Relaxed structures: R-3c Al2O3(01-12) on Pna21 BeSiN2(010)

1 cell of Al2O3(01-12) on 1 of BeSiN2(010), with [2-1-10] along [001]; the film is strained by −1.6% and −2.8% in the plane and +1.9% along its normal. The learned potential PET-MAD placed the film on the substrate, for up to three pairs of terminations. DFT then relaxed up to 6 Å on each side of the interface, with the rest of the substrate held and the rest of the film rigid, and the same atoms of each slab alone.

The interface (20 Al, 12 Be, 24 N, 30 O and 12 Si atoms), relaxed in r2SCAN+rVV10:
98
Lattice="4.6722 0 0 0 4.9695 0 0 0 48" pbc="T T F"
N 0.585 2.895 7.24
N 2.971 4.52 7.306
Si 2.186 3.055 7.469
Be 4.576 4.339 7.462
Be 0.004 2.042 8.58
N 2.92 2.042 8.629
N 0.595 0.374 8.68
Si 2.341 0.424 8.652
N 0.569 2.905 10.132
Si 0.003 4.543 10.123
N 2.925 4.585 10.097
Be 2.33 2.905 10.154
N 0.564 0.425 11.525
Be 2.338 0.41 11.538
Si 0.003 2.063 11.539
N 2.926 2.091 11.556
N 0.59 2.878 12.957
Si 2.339 2.907 12.974
N 2.9 4.547 12.992
Be 0.002 4.559 12.975
N 0.59 0.394 14.425
Si 2.339 0.422 14.408
Be 0.002 2.075 14.407
N 2.9 2.062 14.391
Be 2.338 2.895 15.845
Si 0.003 4.548 15.844
N 2.926 4.576 15.826
N 0.564 2.907 15.861
N 0.564 0.422 17.26
Be 2.338 0.41 17.277
Si 0.003 2.063 17.278
N 2.926 2.091 17.295
N 0.59 2.882 18.692
Si 2.34 2.907 18.715
N 2.901 4.548 18.727
Be 0 4.559 18.699
N 0.583 0.398 20.135
Si 2.332 0.427 20.138
Be 0.003 2.069 20.129
N 2.907 2.064 20.127
Si 4.648 4.537 21.532
N 0.603 2.921 21.575
Be 2.374 2.913 21.63
N 2.907 4.576 21.565
N 0.51 0.412 22.918
Be 2.274 0.497 22.957
Si 0.043 2.064 22.953
N 3.029 2.103 23.008
O 0.864 2.79 24.335
O 2.092 0.284 24.61
Al 2.613 2.097 24.823
Al 0.397 4.613 24.772
O 4.145 1.014 25.584
O 3.575 3.492 25.558
Al 0.281 2.432 26.338
Al 2.702 4.903 26.307
O 1.939 1.702 26.643
O 1.05 4.13 26.639
O 3.375 0.034 28.02
O 4.266 2.518 28.034
Al 2.642 1.765 28.363
Al 0.33 4.247 28.359
O 1.222 0.688 29.097
O 1.748 3.173 29.107
Al 0.322 2.093 29.851
Al 2.648 4.578 29.852
O 3.366 1.341 30.2
O 4.276 3.827 30.2
O 1.032 2.172 31.561
O 1.937 4.657 31.562
Al 2.657 1.42 31.91
Al 0.312 3.904 31.91
O 4.085 0.343 32.649
O 3.558 2.828 32.649
Al 0.312 1.751 33.391
Al 2.658 4.235 33.391
O 1.94 1 33.739
O 1.03 3.483 33.74
O 4.274 1.829 35.102
O 3.368 4.315 35.1
Al 2.648 1.077 35.45
Al 0.321 3.562 35.449
O 1.222 0 36.188
O 1.749 2.485 36.189
Al 0.32 1.407 36.928
Al 2.65 3.891 36.928
O 3.373 0.65 37.3
O 4.27 3.137 37.3
O 1.034 1.454 38.605
O 1.938 3.939 38.605
Al 2.672 0.726 39.034
Al 0.3 3.21 39.034
O 3.562 2.127 39.823
O 4.082 4.612 39.825
Al 0.443 1.071 40.371
Al 2.529 3.556 40.371
O 1.921 0.218 40.785
O 1.051 2.703 40.785

The strained slab of R-3c Al2O3(01-12) alone (20 Al and 30 O atoms), relaxed in r2SCAN+rVV10:
50
Lattice="4.6722 0 0 0 4.9695 0 0 0 30.24" pbc="T T F"
O 1.919 0.466 6.99
O 1.048 2.951 6.99
Al 2.528 2.102 7.398
Al 0.438 4.587 7.398
O 4.079 1.046 7.953
O 3.559 3.531 7.954
Al 0.299 2.451 8.735
Al 2.667 4.936 8.735
O 1.935 1.721 9.165
O 1.031 4.205 9.165
O 3.37 0.038 10.467
O 4.269 2.522 10.467
Al 2.649 1.768 10.846
Al 0.318 4.253 10.846
O 1.22 0.689 11.587
O 1.747 3.173 11.587
Al 0.32 2.094 12.315
Al 2.646 4.579 12.315
O 3.365 1.342 12.664
O 4.274 3.828 12.663
O 1.03 2.174 14.024
O 1.936 4.658 14.026
Al 2.655 1.421 14.373
Al 0.311 3.905 14.374
O 4.084 0.344 15.113
O 3.556 2.829 15.112
Al 0.31 1.752 15.854
Al 2.656 4.236 15.854
O 1.938 1.001 16.202
O 1.028 3.485 16.203
O 4.272 1.831 17.565
O 3.366 4.316 17.564
Al 2.647 1.078 17.913
Al 0.319 3.564 17.912
O 1.22 0.002 18.652
O 1.748 2.486 18.652
Al 0.318 1.408 19.391
Al 2.648 3.892 19.391
O 3.371 0.651 19.764
O 4.269 3.139 19.763
O 1.032 1.456 21.068
O 1.937 3.941 21.068
Al 2.67 0.727 21.497
Al 0.298 3.211 21.497
O 3.56 2.129 22.287
O 4.08 4.613 22.288
Al 0.441 1.072 22.835
Al 2.528 3.558 22.834
O 1.919 0.219 23.248
O 1.05 2.704 23.249

The interface (20 Al, 12 Be, 24 N, 30 O and 12 Si atoms), relaxed in r2SCAN+rVV10:
98
Lattice="4.6722 0 0 0 4.9695 0 0 0 48" pbc="T T F"
N 2.988 2.101 7.245
N 0.619 0.455 7.31
Si 2.255 0.672 7.498
Be 4.55 1.942 7.454
Be 2.351 2.931 8.599
N 2.936 4.565 8.641
N 0.571 2.904 8.69
Si 0.01 4.538 8.652
N 0.56 0.411 10.1
Si 0.004 2.058 10.124
N 2.931 2.089 10.137
Be 2.334 0.413 10.159
N 0.593 2.878 11.531
Si 2.339 2.907 11.546
Be 0.002 4.559 11.547
N 2.9 4.547 11.564
N 0.59 0.394 12.997
Si 2.339 0.422 12.98
Be 0.002 2.075 12.979
N 2.9 2.062 12.962
N 0.564 2.907 14.433
Be 2.338 2.895 14.416
Si 0.003 4.548 14.415
N 2.926 4.576 14.398
N 0.564 0.422 15.831
Be 2.338 0.41 15.848
Si 0.003 2.063 15.849
N 2.926 2.091 15.866
N 0.59 2.878 17.267
Si 2.339 2.907 17.285
N 2.9 4.547 17.302
Be 0.002 4.559 17.286
N 0.589 0.394 18.736
Si 2.338 0.423 18.712
Be 0.002 2.07 18.719
N 2.903 2.062 18.697
Be 2.347 2.903 20.142
Si 4.665 4.54 20.148
N 2.921 4.571 20.115
N 0.575 2.902 20.175
N 0.542 0.408 21.578
Be 2.305 0.408 21.572
Si 0.027 2.045 21.592
N 2.957 2.089 21.584
Si 2.405 2.967 22.948
N 2.802 4.594 22.929
N 0.685 2.851 22.993
Be 4.518 4.551 22.963
O 3.198 2.195 24.334
O 4.427 4.691 24.603
Al 2.703 0.352 24.721
Al 0.257 2.892 24.846
O 1.222 1.488 25.539
O 1.789 3.956 25.58
Al 0.349 0.084 26.303
Al 2.603 2.538 26.328
O 3.37 0.846 26.632
O 4.258 3.277 26.639
O 1.915 2.459 28.026
O 1.024 4.945 28.013
Al 2.653 0.73 28.351
Al 0.292 3.214 28.358
O 4.07 1.806 29.101
O 3.544 4.29 29.091
Al 0.297 0.401 29.845
Al 2.643 2.886 29.845
O 1.926 1.151 30.193
O 1.016 3.637 30.194
O 4.259 0.322 31.556
O 3.353 2.806 31.554
Al 2.634 1.075 31.904
Al 0.306 3.558 31.903
O 1.207 2.151 32.642
O 1.735 4.636 32.643
Al 0.307 0.743 33.384
Al 2.634 3.228 33.385
O 3.352 1.495 33.733
O 4.262 3.978 33.733
O 1.017 0.664 35.094
O 1.923 3.149 35.095
Al 2.643 1.416 35.443
Al 0.298 3.902 35.443
O 3.543 0.009 36.182
O 4.071 2.493 36.182
Al 0.299 1.087 36.921
Al 2.642 3.571 36.922
O 1.92 1.841 37.293
O 1.022 4.328 37.294
O 4.26 1.039 38.598
O 3.356 3.524 38.598
Al 2.621 1.769 39.028
Al 0.321 4.253 39.027
O 1.731 0.367 39.818
O 1.211 2.851 39.817
Al 0.179 1.422 40.364
Al 2.764 3.907 40.365
O 3.373 2.275 40.779
O 4.243 4.76 40.778
